Relaxed structures from a DFT study of one added water molecule (whole or as two hydroxyls) in amorphous In2O3

They can include metastable forms and reference structures, such as a clean host or a free molecule. Learned potentials proposed many of the starting structures, and made any amorphous part.

A periodic cell (H2In72O109), relaxed in r2SCAN:
183
Lattice="13.5484 0 0 0 13.5484 0 0 0 13.5484" pbc="T T T"
In 0.484 2.64 0.083
O 5.238 4.715 0.056
In 9.619 6.374 0.185
In 3.959 11.37 0.247
In 12.845 6.624 0.622
O 11.035 10.868 0.592
O 0.854 11.403 0.625
In 11.31 3.716 0.767
O 1.101 0.805 0.922
O 12.864 8.719 1.041
O 9.829 8.301 1.104
In 4.487 8.064 1.174
In 12.484 12.265 1.175
In 6.847 5.265 1.318
O 3.228 6.368 1.252
O 4.4 2.265 1.411
O 5.725 11.171 1.367
O 2.513 9.083 1.484
In 9.223 10.41 1.522
O 11.187 5.711 1.582
In 3.032 0.626 1.658
In 9.418 0.772 1.658
In 3.749 4.354 1.667
O 6.363 7.224 1.663
O 8.301 12.529 1.75
O 13.127 3.157 1.987
O 0.687 6.011 1.967
O 8.688 5.157 2.167
O 3.171 12.095 2.154
O 10.403 2.589 2.268
O 11.318 13.53 2.421
O 7.856 1.961 2.551
H 5.231 10.03 2.577
In 1.614 10.792 2.64
O 5.566 4.328 2.867
In 1.835 7.414 2.874
In 12.209 9.301 2.945
O 5.017 9.141 2.959
O 13.147 11.345 2.995
O 5.368 0.12 3.135
In 5.895 2.113 3.07
O 2.337 3.911 3.109
In 6.728 12.085 3.108
O 7.891 10.142 3.153
In 12.114 1.797 3.335
In 10.062 6.423 3.287
In 6.998 8.206 3.335
In 0.335 4.546 3.415
In 8.981 3.43 3.64
O 10.686 10.59 3.634
O 0.687 9.011 3.663
O 2.631 0.784 3.754
O 11.68 7.541 3.908
H 4.874 7.035 4.336
O 3.363 7.389 4.253
O 8.661 7.558 4.335
In 3.788 12.671 4.267
O 5.299 11.185 4.427
In 2.842 2.659 4.631
O 2.556 10.835 4.617
In 12.057 12.177 4.6
O 12.807 3.303 4.678
O 10.186 4.878 4.674
O 5.817 6.91 4.656
O 12.856 0.514 4.815
O 0.722 6.176 4.808
O 4.909 2.494 4.888
In 9.106 10.749 4.943
O 7.378 3.67 5.005
In 4.056 9.339 4.963
O 7.798 12.486 5.013
O 10.052 2.036 5.063
In 5.638 4.819 5.079
In 12.415 6.892 5.724
In 0.951 9.662 5.664
O 3.691 4.656 5.901
In 9.14 0.411 5.962
In 11.257 3.681 6.027
In 2.459 6.367 6.014
O 13.483 11.408 5.977
O 10.414 12.231 5.978
O 7.867 9.677 6.186
O 1.645 2.596 6.258
In 6.119 11.51 6.281
O 4.631 13.164 6.34
In 8.391 7.507 6.391
O 2.468 8.47 6.478
In 0.021 1.298 6.567
O 12.951 8.648 6.623
In 5.511 1.637 6.654
O 4.984 9.77 6.777
O 7.521 1.337 7.009
In 7.896 3.752 7.016
O 7.223 5.822 6.952
O 10.405 7.425 7.028
O 12.23 5.36 7.1
O 12.344 2.661 7.593
In 2.813 3.474 7.74
O 5.967 3.512 7.676
O 9.798 3.94 7.681
O 1.748 5.404 7.813
O 1.457 0.275 7.906
In 0.497 11.859 7.913
O 7.105 11.987 8.011
In 11.542 9.035 8.119
In 3.418 13.236 8.06
O 12.601 13.412 8.079
O 9.729 0.514 8.153
O 4.05 1.747 8.156
In 3.567 9.018 8.206
O 2.439 11.124 8.223
In 7.901 10.088 8.298
O 9.964 10.431 8.313
O 4.336 6.987 8.372
O 7.912 7.989 8.438
In 10.893 12.302 8.367
In 10.63 5.919 8.542
In 13.498 4.479 8.612
In 6.313 6.462 8.778
In 7.756 0.209 8.906
O 12.632 10.693 8.947
In 10.682 2.41 9.034
O 1.215 2.884 9.281
O 11.942 7.483 9.45
O 3.575 4.162 9.599
In 2.751 6.239 9.602
O 1.939 8.237 9.619
In 0.363 0.959 9.727
In 5.427 3.076 9.672
O 11.634 4.371 9.688
O 4.415 9.935 9.838
O 6.376 1.233 10.091
O 3.685 12.928 10.052
O 9.273 6.048 10.166
O 11.99 1.449 10.319
O 6.436 4.862 10.339
O 9.041 2.603 10.364
O 0.547 5.648 10.438
O 7.634 10.007 10.383
In 2.769 11.075 10.386
In 8.6 7.987 10.544
In 0.141 7.79 10.566
O 10.837 12.293 10.639
O 0.94 12.383 10.607
O 6.498 7.571 10.654
O 8.138 12.945 10.825
In 12.663 11.366 10.981
In 2.484 3.091 11.107
In 8.418 4.456 11.35
O 10.071 9.252 11.342
In 5.759 9.569 11.319
In 9.152 11.179 11.32
In 4.949 0.073 11.447
O 4.383 2.245 11.493
In 11.979 5.172 11.515
O 3.554 6.05 11.542
O 1.183 1.529 11.681
In 8.056 1.3 11.764
O 13.09 9.534 11.807
In 11.263 0.642 12.037
In 5.607 6.258 12.029
O 5.442 11.541 12.153
O 2.67 10.479 12.375
O 10.202 4.552 12.647
O 11.452 6.987 12.558
O 7.452 3.089 12.676
O 0.865 7.424 12.696
O 12.703 12.799 12.67
In 1.32 13.144 12.704
O 5.073 8.267 12.802
O 7.727 5.995 12.876
O 6.34 0.572 12.997
In 2.117 5.852 12.995
O 9.501 0.568 13.125
In 11.261 9.066 13.055
O 3.423 13.334 13.135
O 12.048 2.108 13.245
In 5.524 2.619 13.196
O 2.304 3.78 13.2
O 13.155 4.699 13.154
O 8.3 10.682 13.162
In 1.102 9.441 13.361
In 6.983 12.186 13.539

A periodic cell (H2In72O109), relaxed in HSE06:
183
Lattice="13.5484 0 0 0 13.5484 0 0 0 13.5484" pbc="T T T"
In 0.475 2.678 0.086
O 5.238 4.719 0.058
In 9.625 6.371 0.171
In 3.947 11.375 0.234
In 12.85 6.613 0.637
O 0.827 11.395 0.629
O 11.002 10.817 0.661
In 11.299 3.719 0.78
O 1.127 0.857 0.89
O 9.766 8.304 1.014
O 12.847 8.703 1.064
O 3.224 6.359 1.239
In 4.492 8.053 1.179
In 12.446 12.223 1.197
In 6.851 5.263 1.316
O 4.397 2.255 1.374
In 9.129 10.36 1.416
O 5.711 11.174 1.359
O 2.506 9.073 1.492
In 3.028 0.62 1.631
In 9.406 0.771 1.639
O 11.158 5.722 1.579
In 3.743 4.347 1.652
O 6.351 7.206 1.688
O 8.277 12.529 1.718
O 13.112 3.154 1.995
O 0.659 6.031 2.023
O 3.151 12.094 2.128
O 8.663 5.134 2.206
O 10.384 2.59 2.266
O 11.309 0.015 2.352
O 7.848 1.939 2.573
H 5.244 10.015 2.583
In 1.602 10.795 2.635
O 5.555 4.292 2.831
In 1.833 7.429 2.869
In 5.879 2.074 3.027
O 5.04 9.127 2.962
In 12.213 9.279 2.978
O 13.156 11.356 3.01
O 5.384 0.09 3.115
O 2.341 3.889 3.098
O 7.94 10.114 3.13
In 6.749 12.064 3.104
In 12.088 1.785 3.335
In 10.055 6.372 3.318
In 7.008 8.177 3.348
In 0.341 4.529 3.426
O 2.664 0.77 3.723
In 8.963 3.405 3.656
O 0.686 9.009 3.677
O 10.809 10.55 3.842
O 11.666 7.505 3.919
In 3.805 12.654 4.234
H 4.866 7.021 4.346
O 3.347 7.403 4.255
O 8.648 7.516 4.351
O 5.317 11.181 4.419
In 2.839 2.628 4.613
O 5.803 6.861 4.641
O 2.572 10.823 4.587
O 12.786 3.295 4.665
O 10.17 4.84 4.691
In 12.102 12.13 4.688
O 12.822 0.504 4.828
O 0.713 6.146 4.841
O 4.908 2.478 4.853
O 7.366 3.713 5.023
In 5.588 4.772 4.991
In 4.054 9.339 4.956
In 9.125 10.764 4.952
O 7.814 12.464 4.993
O 10.034 2.031 5.069
In 12.423 6.89 5.737
In 0.97 9.646 5.67
O 3.682 4.648 5.881
In 9.14 0.411 5.969
In 11.257 3.671 6.036
In 2.453 6.358 6.006
O 0.017 11.409 6.012
O 10.413 12.262 6.018
O 1.652 2.553 6.237
O 7.907 9.675 6.187
In 6.104 11.52 6.278
O 4.617 13.162 6.326
In 8.429 7.533 6.414
O 2.473 8.459 6.492
In 0.007 1.287 6.573
In 5.519 1.653 6.632
O 12.945 8.658 6.603
O 4.962 9.785 6.762
O 7.494 1.272 6.982
In 7.899 3.837 7.012
O 7.293 5.876 7.036
O 12.232 5.358 7.112
O 10.423 7.429 7.059
O 12.332 2.648 7.59
In 2.784 3.456 7.729
O 6.007 3.488 7.682
O 9.8 3.943 7.684
O 1.763 5.391 7.812
O 1.445 0.279 7.933
In 0.511 11.854 7.956
O 7.104 11.979 7.991
In 3.408 13.258 8.041
O 4.043 1.759 8.102
In 11.571 9.046 8.125
O 12.607 13.392 8.085
O 9.713 0.531 8.169
In 3.569 9.024 8.216
In 7.945 10.118 8.288
O 10.002 10.448 8.325
O 2.446 11.135 8.26
O 4.373 7.014 8.4
In 10.883 12.336 8.389
O 7.939 8.04 8.456
In 13.498 4.503 8.63
In 10.642 5.927 8.561
In 6.345 6.511 8.808
In 7.727 0.213 8.881
In 10.669 2.421 9.04
O 12.668 10.676 8.973
O 1.195 2.892 9.267
O 11.961 7.499 9.452
O 3.563 4.141 9.588
In 2.787 6.233 9.581
O 1.932 8.185 9.597
In 0.34 0.974 9.724
In 5.434 3.103 9.662
O 11.64 4.381 9.701
O 4.389 9.905 9.874
O 3.726 12.931 10.017
O 6.37 1.255 10.073
O 9.28 6.072 10.178
O 11.963 1.421 10.307
O 6.436 4.885 10.34
O 9.048 2.637 10.372
O 7.634 10.036 10.365
In 2.798 11.111 10.41
O 0.537 5.643 10.454
In 8.628 8.021 10.531
In 0.155 7.777 10.572
O 10.851 12.274 10.646
O 0.941 12.383 10.642
O 6.543 7.593 10.684
O 8.16 12.979 10.786
In 12.67 11.358 10.99
In 2.471 3.078 11.089
In 8.42 4.469 11.349
In 5.774 9.581 11.32
In 9.142 11.203 11.292
In 4.939 0.095 11.434
O 10.057 9.277 11.37
O 4.373 2.253 11.478
In 11.978 5.164 11.535
O 3.598 6.078 11.515
In 8.058 1.315 11.736
O 1.169 1.532 11.656
O 13.086 9.529 11.823
In 5.637 6.276 12.035
In 11.278 0.658 12.057
O 5.421 11.551 12.145
O 2.664 10.469 12.384
O 7.433 3.089 12.642
O 11.469 6.982 12.566
O 10.197 4.561 12.655
O 0.877 7.424 12.712
O 12.675 12.789 12.699
In 1.286 13.166 12.711
O 5.108 8.278 12.823
O 7.724 5.972 12.902
O 6.33 0.584 12.964
In 2.168 5.886 12.952
O 9.503 0.617 13.108
O 2.277 3.815 13.147
In 11.265 9.053 13.06
O 8.247 10.732 13.107
O 3.398 13.322 13.113
O 12.057 2.162 13.204
In 5.517 2.639 13.163
O 13.127 4.709 13.182
In 1.093 9.442 13.369
In 6.936 12.215 13.539

A periodic cell (H2In72O109), relaxed in r2SCAN:
183
Lattice="13.5484 0 0 0 13.5484 0 0 0 13.5484" pbc="T T T"
H 7.108 8.229 0.006
O 5.234 4.662 0.073
In 0.505 2.495 0.166
In 9.622 6.375 0.193
In 3.945 11.278 0.361
In 12.834 6.671 0.671
O 11.202 10.86 0.673
In 11.321 3.698 0.763
O 0.851 11.372 0.768
O 1.068 0.654 0.987
O 12.918 8.732 1.036
O 9.865 8.326 1.123
O 2.819 9.531 1.133
O 3.019 6.265 1.24
In 12.594 12.341 1.244
In 6.775 5.439 1.32
In 4.277 7.986 1.279
O 5.805 11.074 1.352
O 4.478 2.237 1.531
In 9.356 0.802 1.609
O 11.182 5.685 1.573
In 9.414 10.546 1.635
In 3.723 4.316 1.661
O 6.322 7.5 1.662
In 3.015 0.629 1.752
O 8.322 12.535 1.767
O 13.049 3.068 1.997
O 10.328 2.616 2.221
O 8.629 5.325 2.176
O 0.512 6.032 2.167
O 11.289 0.03 2.335
O 3.224 12.133 2.256
O 7.783 2.069 2.425
In 1.722 10.746 2.699
O 5.527 4.562 2.862
In 12.304 9.328 2.941
O 2.26 3.782 3.036
O 13.216 11.339 3.09
In 6.726 11.961 3.08
In 5.915 2.086 3.194
In 1.81 7.185 3.198
O 7.995 10.153 3.154
O 5.484 0.045 3.323
In 10.138 6.474 3.286
In 11.95 1.779 3.41
In 0.301 4.426 3.43
O 3.677 7.987 3.36
In 7.117 8.289 3.379
In 8.919 3.519 3.551
O 0.792 8.978 3.645
O 10.729 10.579 3.651
O 2.723 0.8 3.845
O 11.803 7.541 3.917
In 3.841 12.583 4.305
O 8.782 7.607 4.357
O 5.397 10.88 4.369
O 10.195 4.867 4.6
In 2.911 2.737 4.664
O 12.762 3.274 4.719
O 2.687 10.745 4.672
In 12.144 12.11 4.706
O 12.798 0.5 4.83
O 4.922 2.462 4.937
O 7.313 3.804 4.891
In 5.75 5.298 4.937
O 0.918 6.139 4.913
O 5.945 7.487 4.904
O 10.038 2.017 4.978
In 4.327 9.1 5.024
In 9.163 10.727 4.991
O 7.84 12.431 5.01
O 3.799 4.846 5.499
In 1.094 9.653 5.68
In 12.501 6.916 5.752
In 9.159 0.382 5.925
In 11.188 3.717 6.029
O 0.061 11.391 6.016
O 10.459 12.187 6.023
O 1.616 2.643 6.239
O 7.874 9.699 6.21
In 6.169 11.418 6.239
In 2.545 6.188 6.343
O 2.636 8.289 6.28
O 4.681 13.048 6.31
In 8.251 7.526 6.375
In 13.542 1.295 6.561
O 13.024 8.672 6.643
In 5.504 1.586 6.66
O 7.531 1.327 6.929
In 7.812 3.723 6.918
O 7.071 5.787 6.851
O 5.007 9.741 6.924
O 12.184 5.39 7.095
O 10.311 7.468 7.056
O 12.296 2.682 7.583
O 9.715 3.959 7.634
O 5.973 3.418 7.757
O 1.499 0.309 7.873
O 1.713 5.123 7.903
In 2.607 3.064 7.979
In 0.492 11.876 7.976
O 7.065 11.944 8.008
In 3.431 13.091 8.001
O 12.593 13.43 8.024
O 9.711 0.507 8.119
In 11.477 9.037 8.106
O 4.074 1.572 8.167
In 3.543 8.891 8.211
O 2.433 11.026 8.155
O 4.165 6.77 8.258
In 7.807 10.018 8.345
O 7.758 7.911 8.433
O 9.875 10.445 8.433
In 10.885 12.301 8.367
In 13.365 4.409 8.634
In 10.542 5.973 8.578
In 6.208 6.355 8.741
In 7.732 0.165 8.853
O 12.546 10.698 8.896
In 10.618 2.413 9.024
O 1.075 2.831 9.437
O 11.913 7.49 9.426
O 1.858 8.041 9.462
O 3.545 3.932 9.631
In 2.637 6.051 9.64
In 5.451 2.971 9.727
O 11.513 4.388 9.707
In 0.325 0.889 9.78
O 4.25 9.706 9.964
O 3.741 12.864 10.016
O 6.371 1.128 10.101
O 9.159 6.062 10.201
O 11.941 1.429 10.287
O 8.979 2.603 10.325
In 2.752 11.069 10.301
O 0.849 12.37 10.319
O 6.366 4.791 10.373
O 0.418 5.615 10.434
O 7.521 9.936 10.409
O 6.25 7.436 10.591
In 0.096 7.77 10.568
O 10.862 12.309 10.643
In 8.387 7.935 10.702
O 8.165 12.888 10.761
In 12.664 11.355 10.952
In 9.17 11.119 11.157
In 2.558 2.989 11.279
O 10.023 9.199 11.341
In 8.394 4.431 11.376
In 5.64 9.381 11.436
In 4.931 13.534 11.507
O 4.46 2.165 11.61
In 12.017 5.14 11.551
O 3.339 5.668 11.556
In 8.074 1.236 11.712
O 1.266 1.374 11.735
O 13.065 9.532 11.782
In 11.322 0.613 12.046
In 5.395 6.095 11.98
O 5.383 11.401 12.206
O 2.351 10.925 12.286
O 11.472 6.987 12.576
O 12.802 12.777 12.649
O 7.488 3.015 12.662
O 10.229 4.552 12.652
O 0.908 7.48 12.664
In 1.434 12.982 12.743
O 4.737 7.994 12.812
O 7.424 8.708 12.762
O 7.709 5.959 12.919
O 6.405 0.481 12.986
In 1.891 5.705 13.035
In 11.241 9.083 13.047
H 7.946 9.594 13.03
O 9.549 0.609 13.092
O 12.108 2.238 13.076
O 13.322 4.801 13.179
O 8.546 10.816 13.187
In 5.624 2.529 13.318
In 1.094 9.497 13.332
O 3.511 13.32 13.266
O 2.303 3.618 13.351
In 6.99 12.103 13.532

A periodic cell (H2In72O109), relaxed in HSE06:
183
Lattice="13.5484 0 0 0 13.5484 0 0 0 13.5484" pbc="T T T"
In 6.954 12.115 0.009
O 5.25 4.676 0.071
In 0.515 2.541 0.177
In 9.639 6.375 0.198
In 3.925 11.285 0.364
O 11.148 10.857 0.615
In 12.847 6.673 0.684
In 11.3 3.694 0.781
O 0.817 11.377 0.787
O 1.127 0.725 0.965
O 9.854 8.33 1.082
O 12.898 8.731 1.056
O 2.805 9.543 1.111
O 3.004 6.25 1.216
In 12.534 12.276 1.243
In 6.784 5.467 1.324
In 4.25 7.978 1.272
O 5.774 11.101 1.361
O 4.499 2.25 1.513
In 9.355 0.782 1.611
O 11.181 5.688 1.577
In 9.393 10.511 1.621
In 3.041 0.631 1.749
In 3.749 4.337 1.669
O 6.297 7.505 1.684
O 8.315 12.526 1.778
O 13.035 3.068 1.993
O 10.317 2.602 2.222
O 8.628 5.3 2.186
O 0.48 6.049 2.222
O 11.301 0.046 2.297
O 3.184 12.133 2.252
O 7.791 2.028 2.482
In 1.695 10.744 2.697
O 5.531 4.598 2.852
O 2.283 3.783 3.039
In 12.284 9.288 2.973
O 7.981 10.122 3.145
O 13.18 11.315 3.1
In 6.725 11.931 3.091
In 5.902 2.021 3.167
In 1.788 7.188 3.228
O 5.47 0.003 3.291
In 10.133 6.423 3.315
O 3.632 8.009 3.34
In 11.936 1.775 3.418
In 0.318 4.401 3.42
In 7.109 8.266 3.4
In 8.905 3.493 3.57
O 10.7 10.535 3.616
O 0.771 8.976 3.657
O 2.766 0.807 3.833
O 11.771 7.515 3.96
In 3.837 12.565 4.294
O 8.741 7.523 4.372
O 5.386 10.87 4.38
O 10.195 4.818 4.603
In 2.935 2.731 4.662
O 12.752 3.282 4.702
O 2.67 10.739 4.652
In 12.169 12.11 4.729
O 12.812 0.503 4.825
O 4.947 2.445 4.911
O 7.326 3.86 4.92
In 5.752 5.313 4.915
O 0.939 6.135 4.938
O 5.885 7.482 4.873
O 10.042 1.992 4.98
In 4.309 9.093 5.017
In 9.159 10.739 4.973
O 7.825 12.411 5.01
O 3.82 4.852 5.506
In 1.097 9.646 5.679
In 12.543 6.894 5.762
In 9.154 0.369 5.927
In 11.194 3.706 6.037
O 0.073 11.375 6.03
O 10.457 12.196 5.961
O 1.637 2.619 6.227
O 7.908 9.684 6.205
In 6.147 11.403 6.25
O 2.631 8.28 6.284
O 4.669 13.036 6.303
In 2.567 6.181 6.355
In 8.296 7.53 6.409
In 13.544 1.293 6.56
In 5.518 1.593 6.648
O 13.025 8.663 6.626
O 7.522 1.286 6.921
In 7.815 3.777 6.933
O 7.08 5.825 6.887
O 4.971 9.74 6.913
O 12.195 5.384 7.105
O 10.318 7.456 7.104
O 12.297 2.677 7.58
O 9.721 3.947 7.637
O 6.005 3.394 7.765
O 1.489 0.307 7.872
O 1.73 5.107 7.905
In 2.591 3.046 7.984
In 0.493 11.87 7.987
O 7.075 11.927 7.995
In 3.421 13.105 7.987
O 12.591 13.413 8.001
O 9.703 0.489 8.118
O 4.066 1.577 8.115
In 11.511 9.039 8.102
In 3.532 8.9 8.223
O 2.437 11.046 8.176
O 4.174 6.785 8.275
In 7.87 10.039 8.337
O 7.766 7.945 8.448
O 9.922 10.452 8.362
In 10.893 12.312 8.409
In 13.372 4.41 8.644
In 10.572 5.982 8.615
In 7.719 0.154 8.84
In 6.213 6.396 8.752
O 12.56 10.694 8.907
In 10.615 2.415 9.028
O 1.055 2.816 9.419
O 11.937 7.508 9.432
O 1.844 8.013 9.438
O 3.53 3.893 9.65
In 2.644 6.047 9.629
In 5.462 2.988 9.728
O 11.532 4.392 9.726
In 0.312 0.877 9.768
O 4.203 9.693 9.997
O 3.781 12.871 9.994
O 6.382 1.145 10.086
O 9.16 6.077 10.208
O 11.921 1.383 10.268
O 9.007 2.627 10.345
In 2.761 11.112 10.314
O 0.83 12.37 10.289
O 6.362 4.811 10.369
O 0.421 5.611 10.441
O 7.531 9.961 10.397
O 6.265 7.453 10.601
In 0.111 7.764 10.578
In 8.391 7.957 10.687
O 10.864 12.274 10.658
O 8.194 12.913 10.742
In 12.672 11.358 10.96
In 9.156 11.137 11.202
In 2.556 2.929 11.268
In 8.403 4.446 11.384
O 9.999 9.211 11.352
In 5.64 9.393 11.424
O 3.362 5.735 11.531
In 4.939 13.537 11.507
O 4.469 2.152 11.605
In 12.04 5.117 11.581
In 8.089 1.245 11.699
O 1.267 1.34 11.698
O 13.058 9.538 11.789
In 5.4 6.116 11.98
In 11.355 0.653 12.072
O 5.366 11.399 12.214
O 2.305 10.97 12.286
O 7.479 3.015 12.632
O 11.492 6.976 12.586
O 10.243 4.56 12.665
O 0.92 7.501 12.668
O 12.8 12.795 12.666
O 4.769 8.005 12.827
O 7.413 8.72 12.756
In 1.424 13.007 12.779
O 7.733 5.959 12.939
O 6.417 0.484 12.969
O 12.143 2.328 13.019
In 1.911 5.718 12.99
In 11.236 9.063 13.034
H 7.914 9.593 13.031
O 9.577 0.67 13.093
O 13.366 4.843 13.193
O 8.499 10.839 13.197
In 5.624 2.55 13.293
O 2.3 3.627 13.288
In 1.075 9.515 13.332
O 3.519 13.316 13.269
H 7.082 8.24 13.536
